Relaxed structures: P-1 In4Sn3O12(001) on P63/mmc MoTe2(0001)

2 cells of In4Sn3O12(001) on 7 of MoTe2(0001), with [100] along [1-100]; the film is strained by +4.3% and −4.3% in the plane and −0.2% along its normal. The learned potential PET-MAD placed the film on the substrate, for up to three pairs of terminations. DFT then relaxed up to 6 Å on each side of the interface, with the rest of the substrate held and the rest of the film rigid, and the same atoms of each slab alone.

The interface (32 In, 28 Mo, 96 O, 24 Sn and 56 Te atoms), relaxed in r2SCAN+rVV10:
236
Lattice="0 6.1415 0 -12.4104 -3.0708 0 0 0 64.8" pbc="T T F"
Te -10.642 -2.047 6.742
Te -8.87 1.024 6.742
Te -5.324 1.024 6.742
Te -1.778 1.024 6.742
Te -7.097 4.094 6.742
Te -3.551 4.094 6.742
Te -0.005 4.094 6.742
Mo -8.872 -1.023 8.532
Mo -5.326 -1.023 8.532
Mo -10.644 2.048 8.532
Mo -7.099 2.048 8.532
Mo -3.553 2.048 8.532
Mo -0.007 2.048 8.532
Mo -1.78 5.119 8.532
Te -10.643 -2.047 10.326
Te -8.87 1.023 10.326
Te -5.325 1.024 10.326
Te -1.779 1.024 10.326
Te -7.098 4.094 10.326
Te -3.552 4.094 10.326
Te -0.006 4.094 10.326
Te -8.865 -1.024 13.803
Te -5.319 -1.024 13.803
Te -10.637 2.047 13.803
Te -7.092 2.047 13.803
Te -3.546 2.047 13.803
Te 0 2.047 13.803
Te -1.773 5.118 13.803
Mo -10.637 -2.047 15.599
Mo -8.865 1.024 15.599
Mo -5.319 1.024 15.599
Mo -1.773 1.024 15.599
Mo -7.092 4.094 15.599
Mo -3.546 4.094 15.599
Mo 0 4.094 15.599
Te -8.865 -1.024 17.394
Te -5.319 -1.024 17.394
Te -10.637 2.047 17.394
Te -7.092 2.047 17.394
Te -3.546 2.047 17.394
Te 0 2.047 17.394
Te -1.773 5.118 17.394
Te -10.637 -2.047 20.923
Te -8.865 1.024 20.923
Te -5.319 1.024 20.923
Te -1.773 1.024 20.923
Te -7.092 4.094 20.923
Te -3.546 4.094 20.923
Te 0 4.094 20.923
Mo -8.865 -1.024 22.718
Mo -5.319 -1.024 22.718
Mo -10.637 2.047 22.718
Mo -7.092 2.047 22.718
Mo -3.546 2.047 22.718
Mo 0 2.047 22.718
Mo -1.773 5.118 22.718
Te -10.637 -2.047 24.514
Te -8.865 1.024 24.514
Te -5.319 1.024 24.514
Te -1.773 1.024 24.514
Te -7.092 4.094 24.514
Te -3.546 4.094 24.514
Te 0 4.094 24.514
Te -12.394 -1.06 28.007
Te -8.853 -1.06 28.002
Te -5.312 -1.059 28.038
Te -10.641 2.003 27.982
Te -3.566 2.012 27.992
Te -1.797 5.047 27.994
Te -7.091 2.018 28.083
Mo -1.797 0.967 29.745
Mo -10.604 -2.118 29.794
Mo -12.409 1.018 29.793
Mo -8.931 0.961 29.813
Mo -5.267 0.972 29.839
Mo -3.554 4.026 29.834
Mo -7.098 4.118 29.839
Te -7.112 2.005 31.543
Te -0.02 1.99 31.499
Te -8.905 -1.059 31.622
Te -5.303 -1.061 31.65
Te -10.657 2.013 31.626
Te -3.49 1.973 31.615
Te -1.771 5.099 31.597
O -4.738 2.6 33.924
O -10.872 -2.146 33.998
In -6.734 2.66 34.444
In -0.466 1.147 34.452
O -7.92 -1.763 34.626
O -1.74 2.826 34.598
O -4.186 -0.865 35.391
O -10.381 0.648 35.392
Sn -9.838 -1.335 35.477
Sn -3.661 3.287 35.456
O -7.226 1.227 35.815
O -1.04 5.835 35.768
In -6.465 -0.751 35.916
In -0.292 3.86 35.914
O -11.999 -1.173 36.313
O -5.781 3.425 36.3
O -8.534 -0.707 36.996
In -2.969 -0.157 37.008
In -9.178 1.367 37.019
O -3.884 1.773 36.973
O -10.089 3.303 37.005
O -2.34 3.904 36.977
Sn -12.084 -2.603 37.749
O -5.761 -0.04 37.743
O -11.989 1.501 37.738
Sn -5.881 1.998 37.734
O -1.545 0.954 38.337
O -7.747 2.486 38.341
In -9.015 -1.727 38.734
In -2.815 2.894 38.728
O -11.186 -1.314 39.041
O -4.981 3.288 39.033
O -3.4 -0.764 39.126
O -9.614 0.784 39.127
Sn -5.385 -0.885 39.566
Sn -11.594 0.652 39.565
O -7.397 -1.118 39.997
O -5.907 1.053 40.033
O -12.113 2.588 40.033
O -1.192 3.488 39.997
In -1.807 -0.005 40.308
In -8.012 1.53 40.308
O -3.076 1.861 40.639
O -9.281 3.396 40.639
In -11.194 -2.273 41.405
In -4.988 2.333 41.405
O -11.307 -0.099 41.452
O -5.101 4.507 41.452
Sn -7.951 -1.685 41.919
Sn -1.746 2.921 41.919
O -8.523 0.366 42.007
O -0.858 1.081 42.04
O -7.063 2.616 42.04
O -2.317 4.972 42.007
O -5.012 0.773 43.021
O -11.217 2.309 43.021
O -9.758 -1.584 43.052
Sn -10.33 0.467 43.141
O -3.553 3.022 43.052
Sn -4.125 5.074 43.141
O -6.979 -1.117 43.609
O -0.774 3.489 43.609
In -7.088 1.056 43.651
In -0.882 5.662 43.651
O -2.794 -0.008 44.416
O -8.999 1.528 44.416
In -4.066 1.861 44.752
In -10.271 3.396 44.752
O -12.377 -2.273 45.032
O -6.172 2.333 45.032
O -10.889 -0.105 45.06
O -4.684 4.501 45.06
Sn -0.468 2.739 45.51
Sn -6.673 4.275 45.51
O -8.688 -1.948 45.901
O -2.483 2.659 45.901
O -7.06 0.089 46.123
O -0.855 4.695 46.123
In -9.23 0.48 46.323
In -3.025 5.086 46.323
O -4.328 0.834 46.672
O -10.533 2.369 46.672
Sn -6.15 1.372 47.445
O -0.151 1.946 47.378
Sn -12.355 2.907 47.445
O -6.356 3.482 47.378
In -2.89 1.988 47.938
In -9.095 3.524 47.938
O -9.662 -0.505 48.101
O -1.954 0.082 48.088
O -8.159 1.617 48.088
O -3.457 4.101 48.101
O -11.046 -2.576 49.002
O -6.348 -0.096 49.017
O -4.841 2.03 49.002
O -0.143 4.51 49.017
In -11.609 -0.463 49.169
In -5.404 4.143 49.169
O -8.148 -1.956 49.733
Sn -8.356 0.151 49.66
O -1.943 2.651 49.733
Sn -2.15 4.758 49.66
O -3.97 -0.843 50.436
O -10.175 0.693 50.436
In -5.271 1.044 50.779
In -11.476 2.579 50.779
O -1.24 -0.107 50.99
O -7.445 1.429 50.99
O -12.02 -1.128 51.208
O -5.815 3.478 51.208
Sn -1.623 1.855 51.599
Sn -7.828 3.391 51.599
O -3.615 1.624 52.046
O -9.82 3.16 52.046
O -8.331 -0.811 52.081
O -2.126 3.795 52.081
In -10.435 -0.333 52.356
In -4.23 4.273 52.356
O -5.516 -0.012 52.687
O -11.721 1.523 52.687
In -7.424 0.475 53.464
O -1.317 1.113 53.507
O -7.522 2.648 53.507
In -1.219 5.082 53.464
Sn -4.223 1.07 53.932
Sn -10.428 2.606 53.932
O -10.954 -1.504 54.028
O -4.749 3.102 54.028
O -3.291 -0.753 54.109
O -9.496 0.783 54.109
O -7.502 -1.086 55.039
O -1.297 3.521 55.039
O -6.003 1.175 55.111
O -12.209 2.711 55.111
Sn -0.361 1.701 55.237
Sn -6.566 3.236 55.237
In -9.556 -0.837 55.65
O -3.293 1.616 55.651
O -9.498 3.151 55.651
In -3.351 3.769 55.65
O -11.455 -0.251 56.347
O -5.25 4.355 56.347
In -6.329 0.008 56.829
In -0.123 4.614 56.829
O -1.07 1.073 57.105
O -7.275 2.608 57.105
O -8.458 0.117 57.247
O -2.253 4.723 57.247
Sn -2.934 0.477 57.276
Sn -9.139 2.013 57.276
O -4.698 0.56 58.05
O -10.903 2.096 58.05

The strained slab of P-1 In4Sn3O12(001) alone (32 In, 96 O and 24 Sn atoms), relaxed in r2SCAN+rVV10:
152
Lattice="0 6.1415 0 -12.4104 -3.0708 0 0 0 38.4" pbc="T T F"
O -10.945 -2.07 7.147
O -4.74 2.537 7.147
In -0.47 1.151 7.729
In -6.675 2.687 7.729
O -7.934 -1.804 7.827
O -1.728 2.802 7.828
Sn -9.86 -1.346 8.647
O -4.232 -0.902 8.639
O -10.437 0.633 8.639
Sn -3.654 3.261 8.647
O -7.324 1.179 8.911
O -1.119 5.785 8.911
In -6.483 -0.75 9.129
In -0.278 3.856 9.128
O -12.016 -1.2 9.578
O -5.811 3.406 9.578
O -8.555 -0.719 10.187
In -2.96 -0.175 10.207
In -9.165 1.361 10.206
O -3.88 1.756 10.209
O -10.085 3.291 10.209
O -2.349 3.888 10.187
Sn -12.048 -2.602 11.026
O -5.823 -0.025 10.965
O -12.028 1.51 10.965
Sn -5.843 2.004 11.026
O -1.525 0.951 11.558
O -7.731 2.486 11.558
In -8.985 -1.736 11.935
In -2.78 2.871 11.934
O -11.147 -1.303 12.286
O -3.405 -0.714 12.332
O -9.611 0.822 12.332
O -4.941 3.303 12.286
Sn -5.374 -0.872 12.783
Sn -11.579 0.663 12.783
O -7.387 -1.103 13.216
O -1.182 3.504 13.216
O -5.898 1.069 13.251
O -12.103 2.604 13.251
In -1.797 0.011 13.526
In -8.002 1.546 13.526
O -3.067 1.877 13.858
O -9.272 3.412 13.858
In -11.184 -2.257 14.624
In -4.979 2.349 14.624
O -11.297 -0.083 14.671
O -5.092 4.523 14.671
Sn -7.941 -1.669 15.137
Sn -1.736 2.937 15.137
O -8.513 0.382 15.226
O -2.308 4.988 15.226
O -0.848 1.097 15.258
O -7.053 2.632 15.258
O -5.002 0.789 16.239
O -11.208 2.325 16.239
O -9.748 -1.568 16.27
O -3.543 3.038 16.27
Sn -10.32 0.483 16.359
Sn -4.115 5.089 16.359
O -6.969 -1.101 16.828
O -0.764 3.505 16.828
In -7.078 1.071 16.87
In -0.873 5.678 16.87
O -2.784 0.008 17.634
O -8.989 1.544 17.634
In -4.056 1.876 17.971
In -10.261 3.412 17.971
O -12.368 -2.257 18.25
O -10.879 -0.089 18.278
O -6.162 2.349 18.25
O -4.674 4.517 18.278
Sn -0.458 2.755 18.728
Sn -6.664 4.291 18.728
O -8.678 -1.932 19.119
O -2.473 2.674 19.119
O -7.05 0.105 19.341
O -0.845 4.711 19.341
In -9.221 0.496 19.541
In -3.015 5.102 19.541
O -4.318 0.85 19.89
O -10.523 2.385 19.89
O -0.141 1.962 20.596
O -6.346 3.498 20.596
Sn -6.14 1.388 20.663
Sn -12.345 2.923 20.663
In -2.88 2.004 21.156
In -9.085 3.54 21.156
O -9.652 -0.489 21.319
O -1.944 0.098 21.306
O -8.149 1.633 21.306
O -3.447 4.117 21.319
O -11.036 -2.56 22.22
O -6.338 -0.08 22.236
O -4.831 2.046 22.22
O -0.133 4.526 22.236
In -11.599 -0.447 22.387
In -5.394 4.159 22.387
Sn -8.346 0.167 22.879
Sn -2.141 4.773 22.879
O -8.138 -1.94 22.951
O -1.933 2.667 22.951
O -3.96 -0.827 23.654
O -10.166 0.709 23.654
In -5.261 1.06 23.998
In -11.467 2.595 23.998
O -1.23 -0.091 24.208
O -7.435 1.445 24.208
O -12.01 -1.112 24.426
O -5.805 3.494 24.426
Sn -1.613 1.871 24.817
Sn -7.818 3.407 24.817
O -8.321 -0.795 25.3
O -3.605 1.64 25.264
O -9.81 3.176 25.264
O -2.116 3.811 25.3
In -10.426 -0.318 25.575
In -4.221 4.289 25.575
O -5.506 0.004 25.905
O -11.711 1.539 25.905
In -7.414 0.491 26.682
O -1.307 1.129 26.726
O -7.512 2.664 26.726
In -1.209 5.098 26.682
O -10.945 -1.488 27.247
Sn -4.213 1.086 27.15
Sn -10.418 2.622 27.15
O -4.739 3.118 27.247
O -3.282 -0.737 27.327
O -9.487 0.798 27.327
O -7.492 -1.07 28.257
O -5.994 1.191 28.33
O -12.199 2.727 28.33
O -1.287 3.536 28.257
Sn -0.351 1.717 28.455
Sn -6.556 3.252 28.455
In -9.546 -0.821 28.868
O -3.283 1.631 28.87
O -9.488 3.167 28.87
In -3.341 3.785 28.868
O -11.445 -0.235 29.565
O -5.24 4.371 29.565
In -6.319 0.024 30.047
In -0.114 4.63 30.047
O -1.06 1.089 30.323
O -7.266 2.624 30.323
O -8.449 0.133 30.465
Sn -2.924 0.493 30.494
Sn -9.129 2.028 30.494
O -2.243 4.739 30.465
O -4.688 0.576 31.268
O -10.893 2.112 31.268
